Relaxed surfaces of CrSe2 (Fd-3m)

Miller indices refer to the conventional cell with roughly a = 10.2 Å. A slab's termination, or an adsorbate's site, needn't be the most stable one. Unless it was free, the lattice is the bulk crystal's, which may come from another functional.

A (100) slab (12 Cr and 24 Se atoms, net moment 25.3 μB), relaxed in r2SCAN+rVV10 with the first 12 atoms held:
36
Lattice="7.0583 0 0 0 7.0583 0 0 0 26.7722" pbc="T T F"
Se 1.765 1.775 12.131
Se 5.294 1.775 12.146
Cr 0 3.529 12.138
Cr 3.529 3.529 12.138
Se 1.765 5.283 12.131
Se 5.294 5.283 12.146
Se 3.54 0 14.641
Se 7.048 0 14.641
Cr 5.294 1.765 14.634
Se 3.54 3.529 14.626
Se 7.048 3.529 14.626
Cr 5.294 5.294 14.634
Se 5.294 1.572 6.842
Se 5.294 5.486 6.842
Se 1.765 1.647 7.113
Se 1.765 5.411 7.113
Cr 3.591 0 7.487
Cr 6.997 0 7.487
Cr 1.765 1.774 9.621
Se 0.03 3.529 9.623
Se 3.499 3.529 9.623
Cr 1.765 5.284 9.621
Se 3.538 0 9.797
Se 7.05 0 9.797
Se 1.765 1.773 16.975
Se 1.765 5.285 16.975
Se 5.294 1.735 17.149
Se 5.294 5.324 17.149
Cr 3.538 0 17.151
Cr 7.049 0 17.151
Cr 1.765 1.826 19.286
Cr 1.765 5.232 19.286
Se 0.118 0 19.66
Se 3.411 0 19.66
Se 0.193 3.529 19.93
Se 3.337 3.529 19.93

A (100) slab (12 Cr and 24 Se atoms, net moment 25 μB), relaxed in r2SCAN+rVV10 with the first 18 atoms held:
36
Lattice="7.0583 0 0 0 7.0583 0 0 0 29.2529" pbc="T T F"
Se 1.765 1.775 12.124
Se 5.294 1.775 12.138
Cr 0 3.529 12.131
Cr 3.529 3.529 12.131
Se 1.765 5.283 12.124
Se 5.294 5.283 12.138
Se 3.54 0 14.634
Se 7.048 0 14.634
Cr 5.294 1.765 14.626
Se 3.54 3.529 14.619
Se 7.048 3.529 14.619
Cr 5.294 5.294 14.626
Cr 0 0 17.122
Cr 3.529 0 17.122
Se 1.765 1.754 17.129
Se 5.294 1.754 17.114
Se 1.765 5.304 17.129
Se 5.294 5.304 17.114
Se 1.766 1.975 6.966
Se 1.766 5.083 6.966
Cr 1.766 0 7.818
Se 0.109 0 9.409
Se 3.421 0 9.411
Se 3.595 3.529 9.6
Se 6.994 3.529 9.599
Cr 1.765 1.949 9.724
Cr 1.765 5.109 9.724
Cr 1.765 1.58 19.528
Cr 1.765 5.478 19.528
Se 3.595 0 19.653
Se 6.994 0 19.654
Se 0.109 3.529 19.844
Se 3.421 3.529 19.842
Cr 1.766 3.529 21.435
Se 1.766 1.554 22.287
Se 1.766 5.504 22.287

A (210) slab (20 Cr and 40 Se atoms, net moment 42.3 μB), relaxed in r2SCAN+rVV10 with the first 18 atoms held:
60
Lattice="9.9819 0 0 -4.991 11.1601 0 0 0 25.4534" pbc="T T F"
Se 0.007 0.003 11.624
Cr 2.495 0 11.614
Se -2.488 5.57 11.617
Cr 0 5.58 11.614
Se 2.488 5.59 11.611
Se -0.007 11.157 11.604
Cr 0 2.232 12.73
Se 2.488 2.222 12.733
Se 7.494 2.242 12.727
Se 0.007 7.809 12.72
Cr 2.495 7.812 12.73
Se 4.984 7.815 12.74
Se -0.007 4.461 13.836
Cr 7.486 4.464 13.846
Se 2.503 10.034 13.849
Cr 4.991 10.044 13.846
Se -2.503 10.054 13.843
Se 4.998 4.467 13.856
Se 8.272 2.038 5.87
Se 4.816 2.385 7.088
Se -3.44 9.594 7.137
Cr 7.041 2.495 7.531
Se 2.566 4.836 7.919
Se 7.355 4.633 8.248
Se 0.049 10.039 8.176
Cr 4.857 4.489 8.479
Cr -2.141 10.205 8.685
Se 4.81 6.83 8.931
Se 7.478 1.119 9.307
Se 2.434 1.177 9.341
Se 0.059 6.695 9.325
Cr 4.959 1.141 9.406
Cr 2.486 6.605 9.562
Se 2.504 8.898 10.422
Se -0.044 3.358 10.477
Cr 7.453 3.364 10.528
Se -2.526 8.878 10.473
Cr 0.036 8.896 10.514
Se 4.926 3.332 10.553
Se 5.111 1.207 14.79
Cr 2.57 1.105 14.914
Se -2.529 6.702 14.935
Se 0.105 1.124 15.003
Se 2.498 6.702 14.97
Cr 4.972 6.784 14.984
Se -0.071 8.884 15.845
Cr 5.143 3.446 15.941
Cr 2.472 8.917 16.053
Se 7.525 3.315 16.158
Se 4.928 8.961 16.171
Cr 0.133 11.058 16.699
Se 2.896 2.863 16.851
Se 0.038 5.253 17.04
Cr -2.411 5.614 17.044
Se 5.095 5.533 17.244
Se 2.923 0.543 17.42
Se 2.231 10.964 17.572
Cr -0.05 7.415 17.697
Se 1.926 8.094 18.533
Se -2.112 7.471 18.633

A (110) slab (12 Cr and 24 Se atoms, net moment 25.2 μB), relaxed in r2SCAN+rVV10 with the first 12 atoms held:
36
Lattice="7.0583 0 0 0 9.9819 0 0 0 23.1133" pbc="T T F"
Se 1.765 0.007 10.69
Cr 1.765 2.495 10.68
Se 1.765 4.984 10.669
Se 5.294 4.998 10.669
Cr 5.294 7.486 10.68
Se 5.294 9.974 10.69
Cr 0 0 12.444
Cr 3.529 0 12.444
Se 0.01 2.488 12.444
Se 3.519 2.488 12.444
Se 3.54 7.494 12.444
Se 7.048 7.494 12.444
Se 1.765 1.505 5.867
Se 5.294 8.476 5.867
Se 5.294 4.926 7.037
Se 1.765 5.056 7.037
Cr 1.765 2.846 7.513
Cr 5.294 7.136 7.513
Se 3.564 2.463 8.871
Se 7.024 2.463 8.871
Cr 0 4.991 8.933
Cr 3.529 4.991 8.933
Se 0.034 7.519 8.871
Se 3.495 7.519 8.871
Se 5.294 4.889 13.972
Se 1.765 5.093 13.972
Cr 1.765 2.549 14.177
Cr 5.294 7.433 14.177
Se 1.765 0.092 14.278
Se 5.294 9.89 14.278
Cr 0 4.991 15.506
Cr 3.529 4.991 15.506
Se 0.4 2.906 16.384
Se 3.129 2.906 16.384
Se 3.929 7.076 16.384
Se 6.658 7.076 16.384

A (311) slab (16 Cr and 32 Se atoms, net moment 35.5 μB), relaxed in r2SCAN+rVV10 with the first 16 atoms held:
48
Lattice="7.0583 0 0 -3.5291 11.7048 0 0 0 26.3142" pbc="T T F"
Se -1.765 7.974 11.646
Se 0.01 2.125 11.663
Se 3.519 2.125 11.663
Se 1.765 7.968 11.659
Cr 1.765 3.724 12.409
Se 0.01 5.324 13.155
Se 3.519 5.324 13.155
Se -1.765 11.185 13.159
Se 1.765 11.179 13.173
Cr 0 1.064 13.914
Cr 3.529 1.064 13.914
Cr 1.765 6.916 13.914
Se 5.294 2.648 14.669
Se 1.765 2.654 14.655
Se 0.01 8.509 14.673
Se 3.519 8.509 14.673
Se 1.765 10.441 6.924
Se -1.765 10.24 7.128
Se 5.294 1.578 8.134
Cr -1.765 5.948 8.187
Cr 0.035 11.586 8.156
Cr 3.494 11.586 8.156
Se 1.765 1.545 8.567
Se -0.008 7.427 8.591
Se 3.537 7.427 8.591
Cr -1.765 9.063 9.394
Se 1.765 4.746 10.123
Se 5.294 4.75 10.176
Se 0.01 10.59 10.25
Se 3.519 10.59 10.25
Cr 1.765 0.555 10.887
Cr 0.065 6.362 10.943
Cr 3.464 6.362 10.943
Cr 1.765 10.151 15.426
Se 5.294 5.84 16.003
Se 3.59 0.058 16.247
Se 6.997 0.058 16.247
Se 1.765 5.999 16.284
Cr 5.294 1.767 16.845
Cr -0.154 7.522 16.914
Cr 3.683 7.522 16.914
Se 1.765 8.939 17.661
Se -1.765 9.125 17.696
Se 0.002 3.044 17.881
Se 3.527 3.044 17.881
Cr 5.294 4.507 17.978
Se -0.58 6.298 19.197
Se 4.109 6.298 19.197
